Relaxed crystal structures

Rb3Mo2Br9 (P63/mmc), relaxed in r2SCAN+rVV10:
{"group": "P6_3/mmc", "cell": {"a": 7.451, "c": 18.042}, "sites": [["Rb", "2b", 0, 0, 0.25], ["Rb", "4f", "1/3", "2/3", 0.0698], ["Mo", "4f", "1/3", "2/3", 0.6704], ["Br", "6h", 0.4953, 0.9906, 0.25], ["Br", "12k", 0.1707, 0.3414, 0.5897]]}

RbK2Br3 (I4/m), relaxed in r2SCAN+rVV10:
{"group": "I4/m", "cell": {"a": 16.968, "c": 6.614}, "sites": [["Rb", "8h", 0.1996, 0.0396, 0], ["K", "8h", 0.1513, 0.2279, 0.5], ["K", "8h", 0.3875, 0.0791, 0.5], ["Br", "8h", 0.1986, 0.0401, 0.5], ["Br", "8h", 0.1569, 0.2333, 0], ["Br", "8h", 0.3911, 0.0807, 0]]}

Rb2K5Br7 (Immm), relaxed in r2SCAN+rVV10:
{"group": "Immm", "cell": {"a": 23.357, "b": 14.139, "c": 6.604}, "sites": [["Rb", "8n", 0.1027, 0.1757, 0], ["K", "4f", 0.3068, 0.5, 0], ["K", "4h", 0, 0.3362, 0.5], ["K", "8n", 0.2991, 0.1643, 0], ["K", "4f", 0.1034, 0.5, 0], ["Br", "8n", 0.399, 0.3251, 0], ["Br", "4e", 0.1998, 0, 0], ["Br", "4g", 0, 0.3427, 0], ["Br", "8n", 0.2054, 0.3395, 0], ["Br", "4e", 0.399, 0, 0]]}

Rb2Tl5Br7 (Immm), relaxed in r2SCAN+rVV10:
{"group": "Immm", "cell": {"a": 23.493, "b": 14.269, "c": 6.639}, "sites": [["Rb", "8n", 0.1043, 0.1784, 0], ["Tl", "4f", 0.3083, 0.5, 0], ["Tl", "4h", 0, 0.3373, 0.5], ["Tl", "8n", 0.2994, 0.1646, 0], ["Tl", "4f", 0.1031, 0.5, 0], ["Br", "8n", 0.4003, 0.3237, 0], ["Br", "4e", 0.1967, 0, 0], ["Br", "4g", 0, 0.3391, 0], ["Br", "8n", 0.2053, 0.341, 0], ["Br", "4e", 0.3974, 0, 0]]}

Rb3K11Br14 (Imm2), relaxed in r2SCAN+rVV10:
{"group": "Imm2", "cell": {"a": 19.933, "b": 4.721, "c": 23.085}, "sites": [["Rb", "2a", 0, 0, 0.205], ["K", "2a", 0, 0, 0.4022], ["K", "2a", 0, 0, 0.5991], ["K", "2a", 0, 0, 0.8], ["Br", "2b", 0, 0.5, 0.3016], ["Br", "2b", 0, 0.5, 0.4985], ["Br", "2b", 0, 0.5, 0.6964], ["Br", "2b", 0, 0.5, 0.8916], ["Br", "4c", 0.176, 0, 0.9909], ["Br", "4c", 0.1646, 0, 0.1961], ["Br", "4c", 0.1645, 0, 0.3953], ["Br", "4c", 0.1616, 0, 0.5958], ["Br", "4c", 0.1687, 0, 0.793], ["Rb", "4c", 0.3263, 0, 0.5892], ["K", "4c", 0.3295, 0, 0.7993], ["K", "4c", 0.3367, 0, -0.0053], ["K", "4c", 0.3368, 0, 0.1962], ["K", "4c", 0.3406, 0, 0.3946]]}

RbAg2Br3 (Cmc21), relaxed in r2SCAN+rVV10:
{"group": "Cmc2_1", "cell": {"a": 11.913, "b": 8.193, "c": 7.479}, "sites": [["Rb", "4a", 0, 0.6615, 0.26], ["Ag", "8b", 0.1751, 0.0918, 0.282], ["Br", "8b", 0.3091, 0.1225, 0.6071], ["Br", "4a", 0, -0.0173, -0.0135]]}

RbLi2Br3 (Cmc21), relaxed in r2SCAN+rVV10:
{"group": "Cmc2_1", "cell": {"a": 12.636, "b": 7.459, "c": 7.214}, "sites": [["Rb", "4a", 0, 0.6692, 0.26], ["Li", "8b", 0.1886, 0.1326, 0.2532], ["Br", "8b", 0.2881, 0.0938, 0.5571], ["Br", "4a", 0, -0.1302, -0.1641]]}

RbAlBr4 (Pnma), relaxed in r2SCAN+rVV10:
{"group": "Pnma", "cell": {"a": 11.339, "b": 7.407, "c": 9.905}, "sites": [["Rb", "4c", 0.1893, 0.25, 0.1997], ["Al", "4c", 0.0672, 0.25, 0.6881], ["Br", "4c", 0.8999, 0.25, 0.557], ["Br", "4c", 0.2382, 0.25, 0.5624], ["Br", "8d", 0.0696, 0.0003, 0.8277]]}

Rb2K5Br7 (Immm), relaxed in r2SCAN:
{"group": "Immm", "cell": {"a": 23.647, "b": 14.326, "c": 6.669}, "sites": [["Rb", "8n", 0.1039, 0.1783, 0], ["K", "4f", 0.3076, 0.5, 0], ["K", "4h", 0, 0.3362, 0.5], ["K", "8n", 0.2984, 0.1632, 0], ["K", "4f", 0.1033, 0.5, 0], ["Br", "8n", 0.3978, 0.3226, 0], ["Br", "4e", 0.1984, 0, 0], ["Br", "4g", 0, 0.3422, 0], ["Br", "8n", 0.206, 0.3407, 0], ["Br", "4e", 0.3989, 0, 0]]}
